Relaxed structures from a DFT study of Ni substituting for Si at the Σ5 (210)[001] symmetric tilt grain boundary in fluorite NiSi2

They can include metastable forms and reference structures, such as a clean host or a free molecule. Learned potentials proposed many of the starting structures, and made any amorphous part.

A slab (85 Ni and 167 Si atoms), relaxed in r2SCAN with the first 42 atoms held:
252
Lattice="10.7722 0 0 5.3861 12.0437 0 0 0 38.74" pbc="T T F"
Si 4.012 5.509 17.195
Si 6.872 5.541 17.186
Si 9.374 5.605 17.165
Si 12.158 5.59 17.237
Si 12.091 11.531 17.195
Si 6.681 11.626 17.165
Si 9.465 11.612 17.237
Si 14.951 11.562 17.186
Ni 5.518 3.776 17.561
Ni 10.69 3.77 17.592
Ni 7.997 9.792 17.592
Ni 13.597 9.798 17.561
Si 9.658 1.778 18.172
Si 6.965 7.8 18.172
Si 6.601 1.78 18.279
Si 3.908 7.803 18.279
Si 2.777 2.06 18.673
Si 10.856 8.082 18.673
Si 12.164 4.05 19.293
Si 4.039 4.059 19.288
Ni 2.717 5.968 19.281
Si 9.471 10.072 19.293
Si 12.118 10.081 19.288
Ni 10.796 11.989 19.281
Si 9.286 4.133 19.361
Si 6.593 10.155 19.361
Si 6.804 3.947 19.474
Si 14.883 9.969 19.474
Ni 10.624 0.05 19.753
Ni 7.931 6.073 19.753
Si 1.223 1.742 20.458
Si 4.324 1.721 20.476
Ni 6.716 1.801 20.549
Si 9.167 1.834 20.487
Si 12.403 7.743 20.476
Ni 4.023 7.823 20.549
Si 9.302 7.764 20.458
Si 6.474 7.856 20.487
Ni 10.736 3.636 21.116
Ni 8.043 9.658 21.116
Ni 5.267 3.76 21.173
Ni 13.346 9.782 21.173
Si 9.359 1.749 6.458
Si 9.556 7.547 6.487
Si 11.718 2.187 6.796
Ni 10.732 0.066 7.085
Ni 8.288 5.727 7.053
Si 7.273 7.898 7.123
Si 9.832 4.033 7.435
Ni 8.878 9.528 7.48
Si 6.724 10.303 7.49
Si 14.706 10.282 7.527
Si 12.231 10.185 7.586
Si 3.982 4.227 7.704
Ni 12.276 4.217 7.713
Si 6.533 4.363 7.706
Ni 7.958 2.413 8.145
Ni 10.94 8.302 8.147
Ni 5.278 8.532 8.105
Ni 2.794 2.266 8.209
Si 6.601 0.511 8.508
Si 4.098 0.473 8.64
Si 12.237 6.438 8.583
Si 4.166 6.586 8.731
Si 1.388 0.552 8.754
Si 9.343 0.611 8.761
Ni 6.687 6.583 8.841
Si 9.393 6.579 8.817
Ni 8.071 10.8 9.417
Ni 10.747 4.794 9.487
Ni 13.439 10.896 9.496
Ni 5.268 4.732 9.598
Si 6.744 8.898 9.85
Si 9.478 9.022 9.79
Si 1.381 3.024 9.869
Si 6.693 2.993 9.928
Si 9.386 2.994 9.88
Si 12.136 9.027 9.923
Si 14.786 9.059 9.899
Si 4.031 2.913 9.972
Ni 10.775 1.208 10.541
Ni 13.478 7.218 10.518
Ni 5.407 1.147 10.555
Ni 8.196 7.272 10.676
Si 12.139 5.439 11.148
Si 6.769 5.494 11.08
Si 6.737 11.429 11.121
Si 9.438 11.418 11.12
Si 3.986 5.446 11.231
Si 9.443 5.423 11.184
Si 12.116 11.454 11.199
Si 14.827 11.458 11.168
Ni 8.085 3.622 11.737
Ni 5.396 9.628 11.724
Ni 2.682 3.608 11.806
Ni 10.795 9.649 11.787
Si 1.331 1.82 12.319
Si 4.054 1.798 12.319
Si 6.751 1.804 12.304
Si 9.435 1.83 12.315
Si 4.051 7.836 12.291
Si 12.138 7.833 12.3
Si 6.757 7.853 12.337
Si 9.476 7.87 12.385
Ni 2.7 0.032 12.936
Ni 8.1 0.036 12.981
Ni 10.819 6.05 12.98
Ni 5.397 6.066 12.963
Si 6.733 4.263 13.495
Si 9.45 4.26 13.516
Si 6.753 10.271 13.502
Si 14.823 10.268 13.513
Si 4.052 4.246 13.579
Si 12.128 4.242 13.589
Si 9.435 10.281 13.565
Si 12.136 10.275 13.576
Ni 5.411 2.423 14.081
Ni 10.761 2.44 14.108
Ni 13.489 8.447 14.077
Ni 8.084 8.483 14.132
Si 1.371 0.682 14.741
Si 6.733 6.689 14.737
Si 9.456 6.711 14.749
Si 4.033 0.67 14.761
Si 6.758 0.65 14.756
Si 9.424 0.658 14.751
Si 4.064 6.67 14.752
Si 12.131 6.694 14.786
Ni 8.093 4.905 15.269
Ni 5.404 10.919 15.27
Ni 2.71 4.894 15.378
Ni 10.781 10.925 15.366
Si 6.77 3.062 15.85
Si 4.083 3.051 15.943
Si 9.413 3.098 15.861
Si 4.079 9.077 15.855
Si 6.724 9.121 15.867
Si 12.157 9.08 15.939
Si 12.102 3.084 15.953
Si 9.417 9.117 15.964
Ni 2.688 1.303 16.547
Ni 8.093 1.274 16.57
Ni 5.402 7.293 16.565
Ni 10.769 7.328 16.555
Si 12.157 5.449 21.507
Si 4.002 5.647 21.488
Si 9.465 11.47 21.507
Si 12.081 11.669 21.488
Si 9.384 5.471 21.585
Si 6.691 11.493 21.585
Si 6.712 5.463 21.666
Si 14.791 11.485 21.666
Ni 2.716 1.215 22.196
Ni 10.795 7.237 22.196
Ni 8.157 1.229 22.425
Ni 5.465 7.25 22.425
Si 1.356 3.011 22.842
Si 6.722 3.005 22.782
Si 9.435 9.033 22.842
Si 14.801 9.027 22.782
Si 4.016 3.033 22.876
Si 9.464 3.026 22.934
Si 6.771 9.048 22.934
Si 12.095 9.054 22.877
Ni 8.105 4.831 23.442
Ni 2.673 4.867 23.364
Ni 5.412 10.853 23.442
Ni 10.752 10.889 23.364
Si 1.389 0.596 24.016
Si 4.038 0.62 24.006
Si 9.468 6.617 24.016
Si 12.117 6.641 24.006
Si 6.737 0.591 24.078
Si 9.473 0.591 24.109
Si 4.044 6.613 24.079
Si 6.78 6.613 24.11
Ni 5.387 2.395 24.643
Ni 13.466 8.416 24.643
Ni 10.851 2.389 24.691
Ni 8.158 8.41 24.691
Si 4.049 4.213 25.195
Si 6.74 4.181 25.232
Si 9.461 4.191 25.241
Si 12.161 4.219 25.221
Si 6.768 10.213 25.241
Si 9.468 10.241 25.221
Si 12.128 10.235 25.195
Si 14.819 10.203 25.232
Ni 10.803 6.004 25.79
Ni 8.11 12.026 25.789
Ni 5.393 5.978 25.869
Ni 13.472 12 25.869
Si 4.073 1.769 26.445
Si 12.152 7.791 26.445
Si 1.395 1.757 26.468
Si 6.737 1.776 26.458
Si 9.444 1.756 26.452
Si 4.044 7.798 26.458
Si 6.751 7.778 26.452
Si 9.474 7.779 26.468
Ni 2.747 3.577 27.003
Ni 8.096 3.55 27.009
Ni 5.403 9.572 27.009
Ni 10.826 9.598 27.004
Si 9.424 5.381 27.587
Si 12.163 5.386 27.581
Si 6.731 11.403 27.587
Si 9.47 11.408 27.581
Si 6.749 5.339 27.678
Si 4.069 5.362 27.678
Si 12.148 11.384 27.678
Si 14.828 11.361 27.677
Ni 10.785 1.12 28.191
Ni 5.409 1.159 28.22
Ni 8.092 7.142 28.191
Ni 13.488 7.181 28.22
Si 1.337 2.936 28.802
Si 9.416 8.958 28.802
Si 4.051 2.943 28.889
Si 9.451 2.912 28.853
Si 6.758 8.934 28.853
Si 12.13 8.965 28.889
Si 6.771 2.967 28.96
Si 4.078 8.988 28.96
Ni 10.788 4.751 29.221
Ni 8.095 10.773 29.221
Ni 5.402 4.742 29.411
Ni 13.482 10.764 29.411
Si 3.985 0.49 29.995
Si 6.826 0.529 30.021
Si 12.064 6.512 29.996
Si 4.132 6.551 30.021
Si 9.499 0.49 30.105
Si 6.805 6.512 30.105
Si 1.239 0.382 30.211
Si 9.318 6.404 30.212
Ni 2.582 2.253 30.549
Ni 10.661 8.274 30.549
Ni 8.193 2.323 30.626
Ni 5.5 8.345 30.626
Si 9.597 4.099 31.179
Si 12.043 4.114 31.161
Si 6.904 10.121 31.179
Si 9.35 10.136 31.161
Si 4.047 4.04 31.254
Si 12.127 10.061 31.254
Ni 2.7 5.903 31.626
Ni 10.78 11.924 31.626
Si 6.529 1.87 32.075
Si 3.835 7.894 32.074
Si 4.156 1.774 32.237
Si 12.235 7.796 32.237

A slab (85 Ni and 167 Si atoms), relaxed in r2SCAN with the first 42 atoms held:
252
Lattice="10.7722 0 0 5.3861 12.0437 0 0 0 38.74" pbc="T T F"
Si 4.012 5.509 17.195
Si 6.872 5.541 17.186
Si 9.374 5.605 17.165
Si 12.158 5.59 17.237
Si 12.091 11.531 17.195
Si 6.681 11.626 17.165
Si 9.465 11.612 17.237
Si 14.951 11.562 17.186
Ni 5.518 3.776 17.561
Ni 10.69 3.77 17.592
Ni 7.997 9.792 17.592
Ni 13.597 9.798 17.561
Si 9.658 1.778 18.172
Si 6.965 7.8 18.172
Si 6.601 1.78 18.279
Si 3.908 7.803 18.279
Si 2.777 2.06 18.673
Si 10.856 8.082 18.673
Si 12.164 4.05 19.293
Si 4.039 4.059 19.288
Ni 2.717 5.968 19.281
Si 9.471 10.072 19.293
Si 12.118 10.081 19.288
Ni 10.796 11.989 19.281
Si 9.286 4.133 19.361
Si 6.593 10.155 19.361
Si 6.804 3.947 19.474
Si 14.883 9.969 19.474
Ni 10.624 0.05 19.753
Ni 7.931 6.073 19.753
Si 1.223 1.742 20.458
Si 4.324 1.721 20.476
Ni 6.716 1.801 20.549
Si 9.167 1.834 20.487
Si 12.403 7.743 20.476
Ni 4.023 7.823 20.549
Si 9.302 7.764 20.458
Si 6.474 7.856 20.487
Ni 10.736 3.636 21.116
Ni 8.043 9.658 21.116
Ni 5.267 3.76 21.173
Ni 13.346 9.782 21.173
Si 6.632 7.827 6.417
Si 9.773 1.883 6.736
Si 8.974 8.251 6.825
Ni 7.968 6.135 7.056
Ni 5.368 11.841 7.16
Si 11.547 3.574 7.406
Si 7.035 10.136 7.41
Si 4.455 3.945 7.523
Si 6.86 4.179 7.598
Si 14.585 10.177 7.558
Ni 9.345 4.052 7.675
Ni 2.484 4.944 7.73
Si 12.09 10.193 7.67
Ni 9.532 10.275 7.718
Ni 7.948 2.181 8.207
Ni 2.766 2.454 8.162
Ni 10.831 8.331 8.215
Ni 5.255 8.423 8.173
Si 4.023 0.506 8.561
Si 6.591 0.451 8.637
Si 9.536 6.409 8.602
Si 3.998 6.506 8.623
Si 1.366 0.658 8.678
Si 6.632 6.635 8.735
Si 12.199 6.65 8.678
Si 9.376 0.467 8.786
Ni 10.965 4.776 9.395
Ni 5.448 4.808 9.491
Ni 8.019 10.873 9.483
Ni 13.404 10.813 9.551
Si 9.438 3.008 9.804
Si 1.407 2.936 9.948
Si 4.069 2.998 9.939
Si 6.737 2.966 9.94
Si 6.705 9.028 9.871
Si 14.784 9.038 9.937
Si 9.423 9.083 9.857
Si 12.113 8.983 9.98
Ni 5.338 1.169 10.538
Ni 8.12 7.214 10.477
Ni 10.757 1.196 10.573
Ni 13.505 7.223 10.567
Si 9.493 5.424 11.064
Si 4.055 5.427 11.155
Si 6.795 5.439 11.161
Si 12.174 5.434 11.158
Si 9.41 11.441 11.162
Si 14.817 11.445 11.189
Si 6.715 11.464 11.164
Si 12.068 11.466 11.204
Ni 8.132 3.626 11.723
Ni 2.718 3.617 11.8
Ni 5.408 9.633 11.756
Ni 10.767 9.64 11.8
Si 1.348 1.824 12.344
Si 4.049 1.803 12.329
Si 6.746 1.814 12.282
Si 9.441 1.824 12.334
Si 4.064 7.835 12.322
Si 6.766 7.834 12.28
Si 9.419 7.84 12.295
Si 12.138 7.838 12.329
Ni 10.787 6.058 12.933
Ni 2.701 0.036 12.975
Ni 8.076 0.036 12.975
Ni 5.405 6.05 12.952
Si 6.762 4.253 13.506
Si 9.455 4.263 13.507
Si 6.753 10.28 13.524
Si 14.814 10.269 13.523
Si 4.065 4.25 13.575
Si 12.128 4.26 13.575
Si 9.425 10.273 13.577
Si 12.121 10.268 13.584
Ni 5.428 2.427 14.075
Ni 10.779 2.451 14.116
Ni 8.071 8.458 14.088
Ni 13.488 8.45 14.095
Si 9.423 0.666 14.74
Si 4.069 6.669 14.745
Si 6.73 6.676 14.736
Si 9.455 6.706 14.736
Si 6.754 0.644 14.761
Si 1.371 0.687 14.763
Si 4.043 0.676 14.776
Si 12.112 6.694 14.766
Ni 8.099 4.902 15.276
Ni 5.394 10.925 15.278
Ni 2.706 4.903 15.364
Ni 10.775 10.918 15.374
Si 4.085 3.059 15.936
Si 6.777 3.057 15.857
Si 9.421 3.1 15.86
Si 4.078 9.075 15.864
Si 6.725 9.116 15.853
Si 9.405 9.102 15.949
Si 12.157 9.077 15.947
Si 12.109 3.092 15.959
Ni 10.767 7.325 16.549
Ni 2.693 1.309 16.554
Ni 8.097 1.273 16.567
Ni 5.405 7.292 16.563
Si 12.158 5.448 21.507
Si 4.002 5.647 21.487
Si 9.464 11.471 21.508
Si 12.081 11.669 21.487
Si 9.384 5.471 21.585
Si 6.691 11.494 21.585
Si 6.712 5.463 21.666
Si 14.791 11.485 21.666
Ni 2.716 1.216 22.197
Ni 10.795 7.237 22.196
Ni 8.157 1.229 22.425
Ni 5.465 7.25 22.425
Si 1.355 3.011 22.843
Si 6.722 3.005 22.782
Si 9.435 9.033 22.842
Si 14.801 9.026 22.782
Si 4.016 3.033 22.876
Si 9.464 3.026 22.934
Si 6.771 9.048 22.933
Si 12.095 9.054 22.877
Ni 8.104 4.831 23.442
Ni 2.672 4.867 23.364
Ni 5.411 10.853 23.441
Ni 10.752 10.889 23.364
Si 1.389 0.596 24.016
Si 4.038 0.62 24.006
Si 9.468 6.617 24.016
Si 12.117 6.641 24.006
Si 6.737 0.591 24.078
Si 9.473 0.591 24.109
Si 4.044 6.612 24.078
Si 6.78 6.613 24.109
Ni 5.387 2.394 24.643
Ni 13.466 8.416 24.643
Ni 10.85 2.388 24.691
Ni 8.158 8.41 24.69
Si 4.049 4.213 25.195
Si 6.74 4.181 25.232
Si 9.46 4.191 25.241
Si 12.161 4.218 25.221
Si 6.768 10.213 25.241
Si 9.468 10.24 25.22
Si 12.128 10.235 25.195
Si 14.819 10.203 25.232
Ni 10.803 6.004 25.789
Ni 8.11 12.025 25.789
Ni 5.393 5.978 25.869
Ni 13.472 12 25.869
Si 4.072 1.769 26.445
Si 12.152 7.79 26.445
Si 1.395 1.757 26.468
Si 6.737 1.776 26.458
Si 9.444 1.756 26.452
Si 4.044 7.798 26.458
Si 6.751 7.777 26.452
Si 9.474 7.779 26.468
Ni 2.746 3.576 27.004
Ni 8.096 3.55 27.009
Ni 5.403 9.572 27.009
Ni 10.826 9.598 27.003
Si 9.424 5.381 27.587
Si 12.163 5.386 27.581
Si 6.731 11.402 27.587
Si 9.47 11.407 27.581
Si 6.749 5.339 27.677
Si 4.069 5.362 27.678
Si 12.148 11.384 27.678
Si 14.828 11.361 27.677
Ni 10.785 1.12 28.191
Ni 5.409 1.158 28.22
Ni 8.092 7.142 28.191
Ni 13.488 7.18 28.22
Si 1.337 2.936 28.802
Si 9.416 8.957 28.802
Si 4.051 2.943 28.889
Si 9.451 2.912 28.852
Si 6.758 8.934 28.852
Si 12.13 8.965 28.889
Si 6.771 2.966 28.96
Si 4.078 8.988 28.96
Ni 10.788 4.751 29.221
Ni 8.095 10.773 29.221
Ni 5.402 4.742 29.411
Ni 13.481 10.764 29.411
Si 3.985 0.489 29.995
Si 6.826 0.529 30.021
Si 12.064 6.511 29.995
Si 4.133 6.551 30.021
Si 9.499 0.49 30.105
Si 6.806 6.512 30.105
Si 1.239 0.382 30.211
Si 9.318 6.404 30.211
Ni 2.582 2.252 30.549
Ni 10.661 8.274 30.549
Ni 8.193 2.322 30.626
Ni 5.5 8.344 30.626
Si 9.597 4.099 31.179
Si 12.043 4.114 31.161
Si 6.904 10.121 31.179
Si 9.35 10.135 31.161
Si 4.048 4.039 31.254
Si 12.127 10.061 31.253
Ni 2.7 5.902 31.626
Ni 10.78 11.924 31.626
Si 6.529 1.871 32.074
Si 3.835 7.893 32.074
Si 4.156 1.774 32.237
Si 12.235 7.795 32.236

A slab (84 Ni and 168 Si atoms), relaxed in r2SCAN with the first 42 atoms held:
252
Lattice="10.7722 0 0 5.3861 12.0437 0 0 0 38.74" pbc="T T F"
Si 4.012 5.509 17.195
Si 6.872 5.541 17.186
Si 9.374 5.605 17.165
Si 12.158 5.59 17.237
Si 12.091 11.531 17.195
Si 6.681 11.626 17.165
Si 9.465 11.612 17.237
Si 14.951 11.562 17.186
Ni 5.518 3.776 17.561
Ni 10.69 3.77 17.592
Ni 7.997 9.792 17.592
Ni 13.597 9.798 17.561
Si 9.658 1.778 18.172
Si 6.965 7.8 18.172
Si 6.601 1.78 18.279
Si 3.908 7.803 18.279
Si 2.777 2.06 18.673
Si 10.856 8.082 18.673
Si 12.164 4.05 19.293
Si 4.039 4.059 19.288
Ni 2.717 5.968 19.281
Si 9.471 10.072 19.293
Si 12.118 10.081 19.288
Ni 10.796 11.989 19.281
Si 9.286 4.133 19.361
Si 6.593 10.155 19.361
Si 6.804 3.947 19.474
Si 14.883 9.969 19.474
Ni 10.624 0.05 19.753
Ni 7.931 6.073 19.753
Si 1.223 1.742 20.458
Si 4.324 1.721 20.476
Ni 6.716 1.801 20.549
Si 9.167 1.834 20.487
Si 12.403 7.743 20.476
Ni 4.023 7.823 20.549
Si 9.302 7.764 20.458
Si 6.474 7.856 20.487
Ni 10.736 3.636 21.116
Ni 8.043 9.658 21.116
Ni 5.267 3.76 21.173
Ni 13.346 9.782 21.173
Si 6.684 7.754 6.473
Si 9.902 1.793 6.613
Si 9.025 8.209 6.789
Ni 8.07 6.054 7.112
Ni 5.41 11.713 7.183
Si 11.619 3.347 7.314
Si 7.097 10.08 7.431
Si 9.334 4.167 7.487
Si 14.562 10.151 7.545
Si 4.377 3.995 7.584
Si 6.732 4.187 7.561
Ni 2.378 4.911 7.676
Ni 9.532 10.258 7.693
Si 12.09 10.254 7.657
Ni 8.079 2.347 8.171
Ni 2.833 2.39 8.196
Ni 5.251 8.366 8.161
Ni 10.862 8.357 8.224
Si 4.081 0.446 8.563
Si 6.69 0.543 8.604
Si 3.963 6.443 8.598
Si 1.411 0.6 8.68
Si 9.529 6.566 8.74
Si 12.16 6.615 8.68
Si 9.429 0.518 8.755
Si 6.663 6.602 8.763
Ni 10.865 4.718 9.314
Ni 5.469 4.801 9.516
Ni 8.055 10.814 9.503
Ni 13.436 10.858 9.53
Si 1.403 2.94 9.914
Si 6.774 2.964 9.928
Si 9.446 2.977 9.908
Si 6.704 8.998 9.873
Si 14.782 9.038 9.916
Si 9.455 9.06 9.886
Si 4.096 2.993 9.959
Si 12.144 9.017 9.968
Ni 5.392 1.168 10.513
Ni 8.124 7.208 10.528
Ni 13.49 7.209 10.541
Ni 10.787 1.193 10.579
Si 9.485 5.391 11.082
Si 12.15 5.408 11.101
Si 4.055 5.426 11.152
Si 6.791 5.433 11.197
Si 6.733 11.447 11.154
Si 9.446 11.444 11.155
Si 12.102 11.464 11.202
Si 14.831 11.454 11.183
Ni 5.399 9.626 11.742
Ni 2.714 3.621 11.784
Ni 8.125 3.611 11.753
Ni 10.795 9.636 11.801
Si 1.361 1.827 12.342
Si 4.064 1.8 12.301
Si 6.751 1.801 12.295
Si 9.454 1.816 12.341
Si 4.054 7.827 12.308
Si 6.758 7.835 12.298
Si 9.436 7.849 12.317
Si 12.149 7.827 12.32
Ni 10.795 6.041 12.91
Ni 2.717 0.037 12.961
Ni 8.091 0.033 12.983
Ni 5.395 6.053 12.964
Si 6.751 4.25 13.515
Si 9.462 4.255 13.525
Si 6.76 10.28 13.512
Si 14.819 10.265 13.52
Si 4.055 4.25 13.575
Si 12.136 4.251 13.568
Si 9.436 10.271 13.572
Si 12.135 10.265 13.587
Ni 5.414 2.424 14.072
Ni 10.787 2.445 14.118
Ni 13.492 8.444 14.093
Ni 8.076 8.461 14.094
Si 9.429 0.662 14.749
Si 6.73 6.68 14.742
Si 9.458 6.7 14.726
Si 6.756 0.646 14.759
Si 1.382 0.682 14.757
Si 4.042 0.673 14.778
Si 4.067 6.666 14.752
Si 12.116 6.687 14.757
Ni 8.096 4.902 15.276
Ni 5.403 10.92 15.273
Ni 2.703 4.899 15.368
Ni 10.778 10.918 15.372
Si 4.082 3.056 15.936
Si 6.773 3.055 15.857
Si 9.423 3.097 15.862
Si 4.081 9.075 15.862
Si 6.729 9.114 15.855
Si 12.159 9.077 15.944
Si 12.112 3.088 15.962
Si 9.408 9.105 15.951
Ni 10.767 7.323 16.541
Ni 2.693 1.305 16.557
Ni 8.095 1.273 16.568
Ni 5.404 7.291 16.567
Si 12.157 5.448 21.507
Si 4.002 5.647 21.487
Si 9.464 11.47 21.508
Si 12.081 11.669 21.487
Si 9.384 5.471 21.585
Si 6.691 11.493 21.585
Si 6.712 5.463 21.666
Si 14.791 11.485 21.666
Ni 2.716 1.215 22.197
Ni 10.795 7.236 22.195
Ni 8.157 1.228 22.425
Ni 5.465 7.25 22.424
Si 1.356 3.01 22.842
Si 6.722 3.004 22.782
Si 9.435 9.032 22.842
Si 14.801 9.025 22.782
Si 4.016 3.031 22.876
Si 9.464 3.025 22.934
Si 6.771 9.047 22.933
Si 12.096 9.053 22.877
Ni 8.105 4.83 23.442
Ni 2.673 4.866 23.364
Ni 5.411 10.852 23.442
Ni 10.752 10.887 23.364
Si 1.389 0.594 24.016
Si 4.038 0.618 24.006
Si 9.469 6.616 24.016
Si 12.117 6.64 24.006
Si 6.737 0.589 24.079
Si 9.473 0.59 24.109
Si 4.044 6.611 24.078
Si 6.78 6.612 24.109
Ni 5.387 2.392 24.643
Ni 13.467 8.414 24.643
Ni 10.851 2.386 24.691
Ni 8.158 8.409 24.69
Si 4.049 4.211 25.195
Si 6.74 4.179 25.232
Si 9.461 4.189 25.241
Si 12.161 4.217 25.22
Si 6.768 10.211 25.241
Si 9.468 10.239 25.221
Si 12.128 10.233 25.195
Si 14.819 10.2 25.232
Ni 10.804 6.002 25.789
Ni 8.111 12.023 25.789
Ni 5.394 5.976 25.869
Ni 13.473 11.998 25.869
Si 4.073 1.766 26.445
Si 12.152 7.788 26.445
Si 1.395 1.754 26.468
Si 6.738 1.774 26.458
Si 9.445 1.753 26.452
Si 4.045 7.795 26.458
Si 6.752 7.775 26.452
Si 9.475 7.776 26.468
Ni 8.097 3.548 27.009
Ni 2.747 3.574 27.003
Ni 5.404 9.569 27.009
Ni 10.826 9.596 27.003
Si 9.425 5.378 27.586
Si 12.163 5.383 27.581
Si 6.732 11.4 27.587
Si 9.47 11.405 27.581
Si 6.749 5.336 27.677
Si 4.07 5.359 27.678
Si 12.149 11.381 27.678
Si 14.829 11.358 27.677
Ni 10.786 1.117 28.191
Ni 5.41 1.155 28.22
Ni 8.093 7.139 28.191
Ni 13.489 7.177 28.22
Si 1.338 2.933 28.802
Si 9.417 8.954 28.802
Si 4.052 2.94 28.889
Si 9.452 2.909 28.852
Si 6.759 8.931 28.852
Si 12.131 8.962 28.889
Si 6.771 2.963 28.96
Si 4.078 8.985 28.96
Ni 10.788 4.748 29.22
Ni 8.096 10.769 29.221
Ni 5.403 4.739 29.41
Ni 13.482 10.76 29.411
Si 3.986 0.486 29.995
Si 6.826 0.526 30.021
Si 4.133 6.547 30.021
Si 12.065 6.508 29.995
Si 9.499 0.487 30.105
Si 6.806 6.509 30.104
Si 1.239 0.378 30.212
Si 9.318 6.4 30.211
Ni 2.583 2.249 30.549
Ni 10.662 8.271 30.549
Ni 8.194 2.319 30.626
Ni 5.501 8.341 30.626
Si 9.597 4.096 31.179
Si 12.044 4.11 31.16
Si 6.904 10.118 31.179
Si 9.351 10.132 31.161
Si 4.049 4.036 31.253
Si 12.128 10.057 31.253
Ni 2.701 5.899 31.625
Ni 10.78 11.92 31.626
Si 6.53 1.866 32.075
Si 3.837 7.888 32.075
Si 4.157 1.77 32.237
Si 12.236 7.792 32.237
